Relaxed point defects in Na6Mg3Ge4Se12 (P2)

Each is one defect in a periodic cell, named by the atoms that it adds and removes. Nearby atoms may have rearranged, and its site needn't be the most stable one. Unless it was free, the lattice is the bulk crystal's, which may come from another functional.

One Mg vacancy (Ge12Mg8Na18Se36, charge -1, atomic moments summing to 0.6 μB), relaxed in r2SCAN:
74
Lattice="0 -11.7699 0 -9.0288 0 7.5743 -11.3115 0 -7.6012" pbc="T T T"
Ge -11.299 -0.022 -6.425
Se -10.158 -2.041 -5.944
Se -10.191 -5.732 -5.789
Se -10.173 -9.946 -5.623
Na -15.753 -0.142 -3.855
Na -12.424 -9.833 -3.815
Na -5.696 -9.807 -3.826
Na -15.814 -7.897 -3.814
Na -9.063 -7.9 -3.808
Na -12.44 -5.842 -3.809
Na -5.668 -5.669 -3.785
Na -15.804 -3.754 -3.811
Na -9.064 -3.748 -3.806
Na -9.091 -0.143 -3.777
Se -14.687 -9.947 -2.014
Se -8.002 -9.907 -1.846
Se -11.214 -7.879 -1.825
Se -4.4 -7.893 -1.827
Se -14.682 -5.746 -1.831
Se -7.92 -5.743 -1.832
Se -11.362 -3.883 -1.783
Se -11.23 -11.758 -1.673
Se -4.482 -11.723 -1.736
Se -4.574 -3.879 -1.749
Se -18.088 -3.784 -1.707
Se -14.719 -2.038 -1.685
Se -7.939 -2.048 -1.664
Ge -3.377 -5.855 -1.198
Ge -16.961 -5.837 -1.237
Ge -10.185 -5.849 -1.194
Ge -13.564 -0.026 -1.197
Ge -6.78 -0.034 -1.189
Mg -10.192 -9.824 0.001
Mg -3.371 -9.818 -0.026
Na -20.201 -7.953 -0.029
Na -13.704 -7.958 -0.014
Na -6.778 -7.861 -0.011
Mg -6.78 -3.95 -0.011
Mg -13.56 -3.932 -0.015
Mg -10.159 -1.924 -0.025
Mg -3.411 -1.923 0.009
Mg -16.939 -1.847 -0.009
Ge -10.184 -5.857 1.171
Ge -16.94 -5.835 1.191
Ge -3.378 -5.849 1.168
Ge -13.574 -0.088 1.183
Ge -6.778 -0.036 1.176
Se -2.323 -11.748 1.64
Se -12.32 -2.072 1.609
Se -5.619 -2.051 1.649
Se -9.076 -11.725 1.721
Se -8.99 -3.877 1.721
Se -15.811 -3.789 1.66
Se -5.551 -9.91 1.831
Se -9.156 -7.889 1.8
Se -2.353 -7.878 1.802
Se -12.445 -5.793 1.813
Se -5.644 -5.742 1.806
Se -2.203 -3.884 1.762
Se -12.365 -9.939 1.85
Se -15.789 -0.191 1.89
Se -15.83 -7.671 2.036
Na -7.856 -9.806 3.794
Na -11.292 -7.921 3.772
Na -7.898 -5.656 3.757
Na -11.292 -3.785 3.772
Na -11.298 -0.174 3.774
Se -6.774 -7.664 5.512
Se -6.821 -0.281 5.621
Se -10.21 -9.938 5.69
Se -10.144 -5.79 5.738
Se -10.279 -2.078 5.951
Ge -9.026 -0.094 6.366
Mg -9.032 -3.93 7.57

One Ge vacancy (Ge11Mg9Na18Se36, charge +2), loosely relaxed in r2SCAN:
74
Lattice="0 -11.7699 0 -9.0288 0 7.5743 -11.3115 0 -7.6012" pbc="T T T"
Ge -11.344 -0.076 -6.424
Se -10.15 -2.124 -6.014
Se -10.107 -9.944 -5.762
Na -12.463 -9.824 -3.798
Na -15.781 -3.743 -3.818
Na -5.615 -9.848 -3.693
Na -8.917 -8.063 -3.667
Na -12.556 -5.876 -3.741
Na -5.583 -5.825 -3.738
Na -8.913 -3.631 -3.747
Na -9.097 -0.137 -3.746
Se -14.821 -9.912 -1.875
Se -11.197 -7.874 -1.916
Se -7.926 -5.755 -1.914
Se -18.105 -11.729 -1.804
Se -8.018 -9.933 -1.792
Se -4.412 -7.876 -1.814
Se -11.371 -3.883 -1.848
Se -4.515 -11.75 -1.685
Se -11.297 -11.75 -1.706
Se -18.044 -7.847 -1.715
Se -14.765 -5.776 -1.731
Se -4.577 -3.869 -1.729
Se -18.176 -3.888 -1.646
Se -14.79 -2.041 -1.648
Se -7.982 -2.042 -1.62
Ge -17.008 -5.842 -1.163
Ge -10.185 -5.847 -1.244
Ge -3.405 -5.844 -1.161
Ge -13.602 -0.035 -1.195
Ge -6.804 -0.057 -1.131
Mg -17 -9.888 -0.106
Na -0.164 -7.989 -0.065
Na -13.508 -7.903 -0.05
Mg -13.499 -3.925 -0.09
Mg -17.004 -1.82 -0.077
Mg -10.183 -9.851 0.013
Mg -3.447 -9.852 0.03
Na -6.793 -7.85 0.012
Mg -6.797 -3.943 -0.003
Mg -10.207 -1.933 0.017
Mg -3.465 -1.917 0.03
Ge -10.191 -5.854 1.129
Ge -3.389 -5.862 1.205
Ge -6.818 -0.057 1.226
Ge -13.614 -0.025 1.167
Se -17.115 -5.834 1.326
Se -2.321 -11.768 1.739
Se -15.921 -11.657 1.717
Se -9.129 -11.747 1.747
Se -15.963 -7.878 1.739
Se -15.712 -3.954 1.721
Se -9.022 -3.879 1.71
Se -12.512 -2.062 1.661
Se -5.648 -2.067 1.694
Se -12.386 -9.907 1.839
Se -9.179 -7.876 1.797
Se -12.457 -5.74 1.766
Se -2.115 -3.932 1.769
Se -5.592 -9.92 1.875
Se -2.36 -7.884 1.865
Se -5.644 -5.739 1.867
Na -11.325 -7.866 3.75
Na -7.955 -5.75 3.749
Na -11.311 -3.778 3.741
Na -7.979 -9.774 3.755
Na -4.581 -7.916 3.788
Na -4.536 -0.159 3.782
Na -11.375 -0.137 3.753
Se -10.32 -9.911 5.707
Se -10.154 -5.746 5.784
Se -10.329 -1.959 5.829
Ge -9.088 -0.016 6.379
Mg -9.273 -3.733 7.36

One Ge vacancy (Ge11Mg9Na18Se36, charge -2), loosely relaxed in r2SCAN:
74
Lattice="0 -11.7699 0 -9.0288 0 7.5743 -11.3115 0 -7.6012" pbc="T T T"
Se -10.198 -1.92 -6.159
Se -10.188 -9.994 -6.048
Se -10.18 -5.717 -5.776
Na -12.389 -10.026 -4.043
Na -9.183 -8.021 -4.039
Na -9.249 -0.115 -4.027
Na -9.131 -3.655 -3.945
Na -12.444 -5.852 -3.808
Na -15.824 -3.755 -3.813
Na -15.807 -0.14 -3.828
Se -14.744 -9.924 -1.879
Se -8.064 -9.915 -1.91
Se -17.953 -7.871 -1.886
Se -11.182 -7.912 -1.874
Se -7.915 -5.742 -1.867
Se -18.117 -3.891 -1.854
Se -4.526 -11.718 -1.813
Se -4.427 -7.86 -1.821
Se -14.665 -5.748 -1.832
Se -11.358 -3.903 -1.752
Se -4.584 -3.875 -1.757
Se -11.257 -11.763 -1.714
Se -7.985 -2.05 -1.704
Se -14.732 -2.037 -1.636
Se -18.158 -11.734 -1.492
Ge -6.815 -0.036 -1.256
Ge -10.16 -5.881 -1.203
Ge -16.949 -5.841 -1.233
Ge -3.392 -5.834 -1.169
Ge -13.559 -0.038 -1.148
Mg -17.03 -9.877 0.002
Mg -10.168 -9.854 -0.014
Mg -3.308 -9.874 -0.032
Na -13.542 -7.875 -0.009
Na -6.794 -7.875 -0.02
Mg -13.558 -3.94 0.011
Mg -6.78 -3.94 -0.039
Mg -0.001 -3.824 -0.001
Mg -10.169 -1.957 -0.014
Mg -17.023 -1.871 -0.036
Mg -3.32 -1.873 0.009
Ge -20.33 -0.019 -0.026
Ge -16.946 -5.835 1.142
Ge -6.778 -0.037 1.12
Ge -10.175 -5.882 1.177
Ge -3.388 -5.842 1.207
Ge -13.521 -0.036 1.228
Se -2.169 -11.733 1.455
Se -5.609 -2.039 1.611
Se -9.079 -11.76 1.686
Se -15.754 -3.875 1.729
Se -8.979 -3.902 1.723
Se -12.354 -2.051 1.677
Se -15.809 -11.715 1.785
Se -15.911 -7.862 1.792
Se -9.153 -7.911 1.848
Se -12.42 -5.742 1.841
Se -5.672 -5.746 1.806
Se -2.219 -3.893 1.827
Se -12.272 -9.915 1.881
Se -5.595 -9.923 1.85
Se -2.384 -7.872 1.861
Na -14.68 -9.748 3.774
Na -4.514 -7.907 3.787
Na -14.683 -5.809 3.772
Na -7.891 -5.847 3.782
Na -11.208 -3.653 3.919
Na -7.947 -10.023 4.018
Na -11.154 -8.02 4.012
Na -11.084 -0.113 4
Se -10.157 -5.717 5.75
Se -10.151 -9.994 6.026
Se -10.146 -1.915 6.138
Na -9.025 -7.828 7.573

One Ge vacancy (Ge11Mg9Na18Se36, charge -4), loosely relaxed in r2SCAN:
74
Lattice="0 -11.7699 0 -9.0288 0 7.5743 -11.3115 0 -7.6012" pbc="T T T"
Se -10.074 -2.038 -6.091
Se -10.047 -9.852 -5.899
Se -10.156 -5.775 -5.814
Na -12.326 -10.071 -4.152
Na -9.257 -0.133 -4.092
Na -9.117 -7.987 -4.033
Na -9.105 -3.688 -3.992
Na -12.416 -5.883 -3.86
Se -14.615 -9.864 -1.89
Se -8.08 -9.915 -1.907
Se -17.929 -7.868 -1.904
Se -11.185 -7.904 -1.882
Se -14.656 -5.737 -1.873
Se -7.922 -5.735 -1.88
Se -18.115 -3.895 -1.89
Se -4.557 -11.703 -1.836
Se -4.518 -7.829 -1.826
Se -11.362 -3.909 -1.767
Se -4.632 -3.894 -1.775
Se -17.944 -11.725 -1.656
Se -7.994 -2.054 -1.72
Se -11.231 -0.016 -1.736
Se -14.689 -2.05 -1.646
Ge -16.941 -5.834 -1.251
Ge -6.828 -0.035 -1.252
Ge -10.165 -5.882 -1.217
Ge -3.418 -5.838 -1.189
Ge -13.536 -0.036 -1.182
Mg -3.24 -9.912 -0.073
Mg -6.781 -3.935 -0.054
Mg -17.053 -1.819 -0.081
Mg -17.079 -9.92 -0.003
Mg -10.175 -9.87 -0.032
Na -13.511 -7.853 -0.024
Na -6.834 -7.854 -0.037
Mg -13.556 -3.932 -0.009
Mg -10.173 -1.962 -0.033
Mg -3.279 -1.814 0.036
Ge -16.917 -5.837 1.129
Ge -6.812 -0.041 1.125
Ge -10.175 -5.882 1.162
Ge -3.392 -5.836 1.191
Ge -13.511 -0.034 1.193
Se -2.425 -11.708 1.606
Se -5.659 -2.055 1.588
Se -15.703 -3.891 1.711
Se -8.971 -3.912 1.706
Se -12.349 -2.053 1.661
Se -9.122 -0.023 1.66
Se -15.782 -11.704 1.776
Se -12.263 -9.911 1.849
Se -9.157 -7.902 1.827
Se -2.399 -7.869 1.838
Se -15.815 -7.818 1.78
Se -12.418 -5.73 1.816
Se -5.677 -5.74 1.814
Se -2.22 -3.897 1.832
Se -5.767 -9.862 1.855
Na -14.688 -9.75 3.756
Na -4.506 -7.96 3.77
Na -7.913 -5.879 3.801
Na -14.676 -5.813 3.754
Na -4.509 -3.7 3.767
Na -4.514 -0.038 3.763
Na -11.219 -3.685 3.927
Na -11.223 -7.993 3.982
Na -11.073 -0.142 4.026
Na -8.001 -10.056 4.071
Se -10.182 -5.777 5.747
Se -10.276 -9.859 5.824
Se -10.265 -2.043 6.04
Ge -9.017 -11.768 7.55
Na -9.023 -7.934 7.546
Mg -9.026 -3.746 7.563

One Ge vacancy (Ge11Mg9Na18Se36, charge +1, atomic moments summing to 0.6 μB), relaxed in r2SCAN:
74
Lattice="0 -11.7699 0 -9.0288 0 7.5743 -11.3115 0 -7.6012" pbc="T T T"
Ge -11.379 -0.092 -6.421
Se -10.2 -2.121 -6.01
Se -10.127 -9.988 -5.754
Na -12.46 -9.809 -3.816
Na -5.633 -9.816 -3.777
Na -15.862 -3.777 -3.778
Na -8.926 -3.657 -3.798
Na -9.062 -0.155 -3.79
Na -8.946 -8.039 -3.715
Na -12.602 -5.837 -3.692
Se -14.806 -9.921 -1.909
Se -11.212 -7.866 -1.898
Se -7.932 -5.754 -1.885
Se -18.102 -11.761 -1.794
Se -11.269 -11.725 -1.75
Se -8.023 -9.925 -1.806
Se -4.438 -7.878 -1.829
Se -11.368 -3.876 -1.83
Se -4.514 -11.734 -1.716
Se -18.009 -7.84 -1.668
Se -14.767 -5.742 -1.656
Se -4.59 -3.878 -1.743
Se -14.741 -2.031 -1.734
Se -18.168 -3.944 -1.593
Se -7.97 -2.041 -1.632
Ge -3.42 -5.856 -1.177
Ge -10.199 -5.84 -1.23
Ge -13.577 -0.037 -1.236
Ge -6.8 -0.043 -1.148
Ge -16.984 -5.865 -0.935
Mg -16.988 -9.919 -0.105
Mg -16.98 -1.905 -0.084
Mg -10.184 -9.843 -0.006
Mg -3.446 -9.832 0.002
Na -0.115 -7.985 -0.04
Na -13.603 -7.923 0.018
Na -6.804 -7.852 0.007
Mg -13.573 -3.872 -0.004
Mg -6.806 -3.948 -0.003
Mg -10.18 -1.912 -0.017
Mg -3.467 -1.913 0.003
Ge -10.207 -5.845 1.145
Ge -13.573 -0.037 1.13
Ge -3.395 -5.853 1.19
Ge -6.799 -0.046 1.212
Se -16.939 -5.845 1.503
Se -12.375 -2.023 1.61
Se -15.871 -11.761 1.697
Se -2.366 -11.757 1.699
Se -9.1 -11.735 1.734
Se -16.038 -8.252 1.742
Se -9.01 -3.889 1.731
Se -15.776 -3.583 1.671
Se -5.643 -2.068 1.677
Se -12.337 -9.922 1.81
Se -9.188 -7.869 1.807
Se -12.48 -5.745 1.796
Se -2.131 -3.926 1.758
Se -5.585 -9.906 1.869
Se -2.367 -7.87 1.863
Se -5.652 -5.744 1.858
Na -11.35 -7.873 3.747
Na -14.715 -5.735 3.72
Na -11.333 -3.777 3.736
Na -11.351 -0.121 3.739
Na -7.962 -9.768 3.775
Na -4.574 -7.877 3.838
Na -7.916 -5.775 3.811
Na -4.532 -0.16 3.774
Se -10.303 -9.902 5.706
Se -10.169 -5.754 5.779
Se -10.331 -1.969 5.816
Ge -9.09 -0.025 6.383
Mg -9.251 -3.74 7.36

One Ge vacancy (Ge11Mg9Na18Se36, charge -1, atomic moments summing to 0.6 μB), relaxed in r2SCAN:
74
Lattice="0 -11.7699 0 -9.0288 0 7.5743 -11.3115 0 -7.6012" pbc="T T T"
Se -10.186 -1.868 -6.158
Se -10.175 -10.049 -6.049
Se -10.179 -5.691 -5.774
Na -12.411 -10.025 -4.004
Na -9.166 -8.002 -4.001
Na -9.112 -3.662 -3.903
Na -9.203 -0.131 -3.932
Na -15.824 -7.904 -3.814
Na -12.452 -5.847 -3.797
Na -15.823 -3.756 -3.813
Na -15.807 -0.162 -3.825
Se -14.764 -9.931 -1.879
Se -8.045 -9.905 -1.908
Se -17.97 -7.879 -1.876
Se -11.182 -7.912 -1.879
Se -7.912 -5.74 -1.862
Se -4.508 -11.726 -1.802
Se -4.41 -7.868 -1.814
Se -14.683 -5.747 -1.845
Se -18.133 -3.881 -1.835
Se -11.358 -3.902 -1.752
Se -4.579 -3.87 -1.754
Se -11.263 -11.752 -1.71
Se -7.973 -2.044 -1.699
Se -14.727 -2.041 -1.646
Se -18.186 -11.744 -1.466
Ge -6.805 -0.031 -1.254
Ge -10.161 -5.882 -1.203
Ge -16.961 -5.841 -1.236
Ge -3.397 -5.831 -1.164
Ge -13.564 -0.039 -1.148
Mg -16.98 -9.867 -0.022
Mg -3.357 -9.866 -0.006
Mg -10.168 -9.843 -0.015
Na -13.544 -7.862 -0.019
Na -6.795 -7.86 -0.008
Na -20.337 -7.794 -0.027
Mg -13.552 -3.946 0.007
Mg -6.785 -3.946 -0.033
Mg -10.169 -1.958 -0.014
Mg -16.978 -1.898 -0.039
Mg -3.359 -1.9 0.012
Ge -20.337 -0.02 -0.027
Ge -16.94 -5.832 1.137
Ge -6.772 -0.038 1.12
Ge -10.177 -5.882 1.176
Ge -3.376 -5.842 1.21
Ge -13.532 -0.031 1.226
Se -2.149 -11.745 1.437
Se -5.611 -2.041 1.621
Se -9.073 -11.749 1.681
Se -15.757 -3.872 1.728
Se -8.98 -3.902 1.724
Se -12.363 -2.044 1.672
Se -15.829 -11.726 1.775
Se -5.569 -9.929 1.849
Se -15.931 -7.871 1.787
Se -12.425 -5.742 1.835
Se -5.653 -5.745 1.82
Se -2.203 -3.882 1.807
Se -12.29 -9.906 1.877
Se -9.155 -7.912 1.853
Se -2.366 -7.879 1.851
Na -14.68 -9.747 3.773
Na -14.683 -5.812 3.773
Na -7.887 -5.847 3.77
Na -11.226 -3.661 3.878
Na -11.132 -0.126 3.907
Na -7.92 -10.028 3.976
Na -11.177 -8.004 3.975
Se -10.158 -5.694 5.746
Se -10.163 -10.045 6.024
Se -10.151 -1.868 6.131
Mg -9.028 -3.866 7.573

One Ge vacancy (Ge11Mg9Na18Se36, charge -3, atomic moments summing to 0.6 μB), relaxed in r2SCAN:
74
Lattice="0 -11.7699 0 -9.0288 0 7.5743 -11.3115 0 -7.6012" pbc="T T T"
Se -10.137 -1.978 -6.142
Se -10.12 -9.926 -5.989
Se -10.168 -5.746 -5.801
Na -12.353 -10.043 -4.104
Na -9.161 -8.02 -4.062
Na -9.25 -0.125 -4.07
Na -9.123 -3.655 -3.983
Na -12.432 -5.874 -3.846
Se -14.67 -9.89 -1.895
Se -8.072 -9.913 -1.917
Se -17.938 -7.872 -1.903
Se -11.184 -7.907 -1.892
Se -14.662 -5.738 -1.866
Se -7.917 -5.733 -1.882
Se -18.118 -3.896 -1.88
Se -4.545 -11.707 -1.827
Se -4.472 -7.849 -1.829
Se -11.36 -3.908 -1.771
Se -4.608 -3.885 -1.769
Se -7.988 -2.05 -1.72
Se -14.708 -2.043 -1.652
Se -11.243 -0.004 -1.733
Se -18.049 -11.729 -1.582
Ge -16.944 -5.838 -1.252
Ge -6.824 -0.033 -1.259
Ge -10.161 -5.883 -1.218
Ge -3.407 -5.838 -1.187
Ge -13.546 -0.036 -1.175
Mg -3.275 -9.892 -0.061
Mg -6.783 -3.936 -0.052
Mg -17.035 -1.845 -0.073
Mg -17.05 -9.896 -0.012
Mg -10.172 -9.861 -0.032
Na -13.526 -7.859 -0.026
Na -6.816 -7.86 -0.035
Mg -13.557 -3.934 -0.01
Mg -10.171 -1.963 -0.032
Mg -3.303 -1.839 0.022
Ge -16.932 -5.835 1.125
Ge -6.802 -0.038 1.117
Ge -10.179 -5.881 1.162
Ge -3.391 -5.839 1.191
Ge -13.516 -0.034 1.202
Se -2.298 -11.718 1.528
Se -5.638 -2.045 1.595
Se -15.733 -3.881 1.707
Se -8.978 -3.907 1.71
Se -12.353 -2.052 1.66
Se -9.109 -0.008 1.666
Se -15.797 -11.708 1.766
Se -9.158 -7.905 1.832
Se -2.394 -7.873 1.837
Se -15.865 -7.842 1.773
Se -12.423 -5.731 1.818
Se -5.673 -5.74 1.806
Se -2.218 -3.896 1.819
Se -12.268 -9.912 1.856
Se -5.691 -9.889 1.85
Na -14.686 -9.751 3.755
Na -4.505 -7.936 3.772
Na -7.902 -5.871 3.784
Na -14.678 -5.815 3.753
Na -4.507 -3.72 3.769
Na -4.504 -0.077 3.76
Na -11.211 -3.66 3.926
Na -7.973 -10.039 4.034
Na -11.175 -8.02 4.005
Na -11.088 -0.131 4.011
Se -10.17 -5.748 5.741
Se -10.208 -9.926 5.919
Se -10.207 -1.98 6.089
Na -9.02 -7.878 7.551
Mg -9.027 -3.795 7.559
Ge -9.019 -0.011 7.554

One Se vacancy (Ge12Mg9Na18Se35, charge +2), relaxed in r2SCAN:
74
Lattice="0 -11.7699 0 -9.0288 0 7.5743 -11.3115 0 -7.6012" pbc="T T T"
Ge -11.277 -0.042 -6.444
Se -10.051 -2.059 -6.038
Se -10.055 -9.911 -5.781
Se -10.209 -5.72 -5.689
Na -15.749 -3.725 -3.857
Na -12.422 -9.808 -3.809
Na -12.485 -5.922 -3.789
Na -9.068 -3.698 -3.756
Na -9.049 -0.124 -3.774
Na -5.618 -9.927 -3.699
Na -9.014 -7.988 -3.687
Na -5.571 -5.988 -3.687
Se -18.096 -11.595 -1.87
Se -7.888 -5.751 -1.875
Se -11.269 -3.873 -1.91
Se -14.812 -9.931 -1.849
Se -7.985 -9.931 -1.819
Se -11.199 -7.894 -1.837
Se -4.385 -7.904 -1.806
Se -14.608 -5.717 -1.762
Se -4.576 -3.902 -1.753
Se -18.117 -3.801 -1.751
Se -4.467 -11.766 -1.683
Se -11.267 -11.744 -1.729
Se -17.932 -7.761 -1.686
Se -7.94 -2.047 -1.653
Se -14.758 -2.068 -1.626
Ge -10.15 -5.862 -1.235
Ge -3.382 -5.86 -1.162
Ge -16.849 -5.675 -1.224
Ge -13.563 -0.045 -1.191
Ge -6.769 -0.058 -1.147
Mg -17.063 -1.635 -0.273
Mg -13.246 -3.86 -0.226
Mg -16.927 -9.925 -0.016
Mg -3.407 -9.86 0.036
Mg -10.162 -9.828 0.001
Na -13.526 -7.908 -0.017
Na -6.768 -7.853 0.017
Na -0.115 -7.901 -0.014
Mg -6.77 -3.943 0.005
Mg -0.071 -3.896 -0.038
Mg -10.126 -1.888 0.016
Mg -3.399 -1.947 0.015
Ge -17.246 -6.353 1.013
Ge -10.203 -5.809 1.138
Ge -3.377 -5.862 1.207
Ge -13.572 -0.056 1.165
Ge -6.787 -0.046 1.212
Se -12.424 -2.076 1.624
Se -9.097 -11.716 1.735
Se -12.507 -5.698 1.731
Se -9.012 -3.853 1.722
Se -5.618 -2.054 1.678
Se -15.887 -0.067 1.686
Se -2.253 0.001 1.745
Se -9.2 -7.838 1.808
Se -2.164 -3.897 1.771
Se -12.382 -9.927 1.864
Se -5.562 -9.916 1.867
Se -15.89 -7.963 1.885
Se -2.382 -7.906 1.86
Se -5.634 -5.744 1.872
Na -7.974 -9.708 3.741
Na -11.302 -7.888 3.78
Na -4.543 -7.919 3.795
Na -7.93 -5.718 3.759
Na -11.318 -3.764 3.78
Na -11.314 -0.168 3.778
Na -4.491 -0.156 3.752
Se -10.302 -9.904 5.724
Se -10.142 -5.742 5.758
Se -10.203 -2.038 5.891
Ge -9.074 -0.016 6.365

One Se vacancy (Ge12Mg9Na18Se35, charge -2), relaxed in r2SCAN:
74
Lattice="0 -11.7699 0 -9.0288 0 7.5743 -11.3115 0 -7.6012" pbc="T T T"
Se -10.025 -2.639 -6.147
Se -10.082 -9.638 -5.791
Ge -11.383 -0.246 -5.768
Na -12.42 -9.809 -3.887
Na -8.898 -7.935 -3.879
Na -8.76 -3.714 -3.878
Na -9.113 -0.031 -3.879
Na -15.806 -7.865 -3.773
Na -12.508 -5.771 -3.782
Se -14.749 -9.912 -1.891
Se -8.049 -9.891 -1.854
Se -11.147 -7.869 -1.905
Se -4.415 -7.88 -1.857
Se -7.867 -5.737 -1.866
Se -4.541 -11.692 -1.806
Se -17.951 -7.885 -1.842
Se -14.735 -5.769 -1.818
Se -11.313 -3.891 -1.795
Se -4.573 -3.873 -1.805
Se -11.254 -11.734 -1.706
Se -14.705 -2.054 -1.722
Se -7.985 -2.015 -1.68
Se -18.081 -11.757 -1.533
Ge -10.131 -5.857 -1.212
Ge -3.4 -5.842 -1.214
Ge -13.572 -0.044 -1.211
Ge -6.807 -0.011 -1.209
Ge -17.002 -5.848 -0.996
Na -13.54 -7.852 -0.07
Mg -13.568 -4.003 -0.068
Mg -10.182 -9.85 -0.005
Mg -3.385 -9.826 -0.032
Na -6.791 -7.86 -0.04
Mg -6.776 -3.92 -0.05
Mg -16.956 -2.073 -0.025
Mg -10.183 -1.934 -0.014
Mg -3.4 -1.853 0.029
Mg -17.033 -9.759 0.106
Ge -10.128 -5.877 1.165
Ge -3.382 -5.826 1.158
Ge -13.576 -0.066 1.164
Ge -6.802 -0.025 1.162
Ge -17.228 -5.833 1.443
Se -15.632 -3.939 1.62
Se -12.372 -2.06 1.622
Se -5.67 -2.059 1.624
Se -9.107 -11.766 1.694
Se -2.607 -11.67 1.651
Se -15.787 -7.853 1.715
Se -8.948 -3.902 1.723
Se -2.153 -3.902 1.715
Se -15.868 -0.009 1.728
Se -12.323 -9.935 1.828
Se -9.124 -7.916 1.818
Se -2.345 -7.832 1.821
Se -12.372 -5.768 1.806
Se -5.656 -5.744 1.76
Se -5.717 -9.85 1.881
Na -14.746 -9.754 3.661
Na -14.67 -5.832 3.651
Na -11.255 -7.965 3.814
Na -7.811 -5.912 3.773
Na -4.497 -3.789 3.765
Na -11.249 -3.723 3.775
Na -11.23 -0.105 3.823
Na -4.584 -0.113 3.814
Na -7.914 -9.919 3.978
Se -6.775 -3.936 5.642
Se -10.148 -5.766 5.696
Se -10.227 -9.962 5.877
Se -10.294 -1.897 5.932
Ge -9.028 -0.032 6.917
Mg -9.06 -3.766 7.175
Na -9.038 -7.909 7.489

One Se vacancy (Ge12Mg9Na18Se35, charge -4), relaxed in r2SCAN:
74
Lattice="0 -11.7699 0 -9.0288 0 7.5743 -11.3115 0 -7.6012" pbc="T T T"
Se -10.016 -2.719 -6.175
Se -10.075 -9.582 -5.76
Ge -11.264 -0.242 -5.761
Na -12.455 -9.775 -3.902
Na -5.806 -9.864 -3.776
Na -8.857 -7.992 -3.755
Na -12.445 -5.778 -3.832
Na -8.666 -3.613 -3.836
Na -9.04 -0.001 -3.728
Se -4.549 -3.933 -1.979
Se -14.816 -9.895 -1.897
Se -17.945 -7.9 -1.877
Se -4.374 -7.896 -1.927
Se -11.187 -7.83 -1.892
Se -7.875 -5.731 -1.904
Se -11.352 -11.694 -1.789
Se -14.746 -5.769 -1.842
Se -11.327 -3.87 -1.81
Se -14.754 -2.052 -1.764
Se -8.029 -9.938 -1.693
Se -4.623 -11.685 -1.635
Se -18.066 -11.74 -1.534
Se -7.997 -1.971 -1.538
Ge -3.381 -5.854 -1.298
Ge -10.132 -5.822 -1.215
Ge -13.637 -0.032 -1.23
Ge -17.016 -5.861 -1.014
Ge -6.835 -0.015 -0.639
Na -6.752 -7.875 -0.072
Na -13.6 -7.832 -0.083
Mg -13.589 -3.991 -0.117
Mg -6.692 -3.883 -0.077
Mg -10.228 -9.833 -0.046
Mg -16.974 -2.091 -0.048
Mg -10.204 -1.846 0.024
Mg -3.335 -1.756 -0.028
Mg -3.458 -9.861 0.056
Mg -17.046 -9.761 0.118
Ge -3.325 -5.831 1.086
Ge -10.11 -5.845 1.165
Ge -13.65 -0.064 1.151
Ge -17.285 -5.851 1.436
Se -5.353 -2.269 1.446
Se -9.495 -11.658 1.62
Se -15.648 -3.986 1.59
Se -1.999 -3.976 1.648
Se -12.486 -2.087 1.587
Se -2.457 -11.68 1.723
Se -15.82 -7.861 1.736
Se -5.603 -5.819 1.692
Se -8.927 -3.886 1.745
Se -15.95 -0.059 1.704
Se -12.571 -9.86 1.844
Se -5.534 -9.686 1.755
Se -9.13 -7.896 1.796
Se -2.217 -7.784 1.782
Se -12.372 -5.748 1.757
Ge -6.863 -0.147 1.866
Na -14.638 -5.894 3.614
Na -4.499 -7.89 3.691
Na -7.765 -5.927 3.703
Na -4.484 -3.816 3.662
Na -11.226 -3.698 3.727
Na -4.559 -0.087 3.718
Na -11.23 -8.009 3.771
Na -11.349 -0.034 3.843
Na -7.908 -9.946 3.903
Se -10.119 -5.78 5.607
Se -6.776 -3.949 5.604
Se -10.227 -9.956 5.903
Se -10.256 -1.88 5.906
Ge -9.001 -0.014 6.917
Mg -9.081 -3.81 7.147
Na -9.014 -7.887 7.457
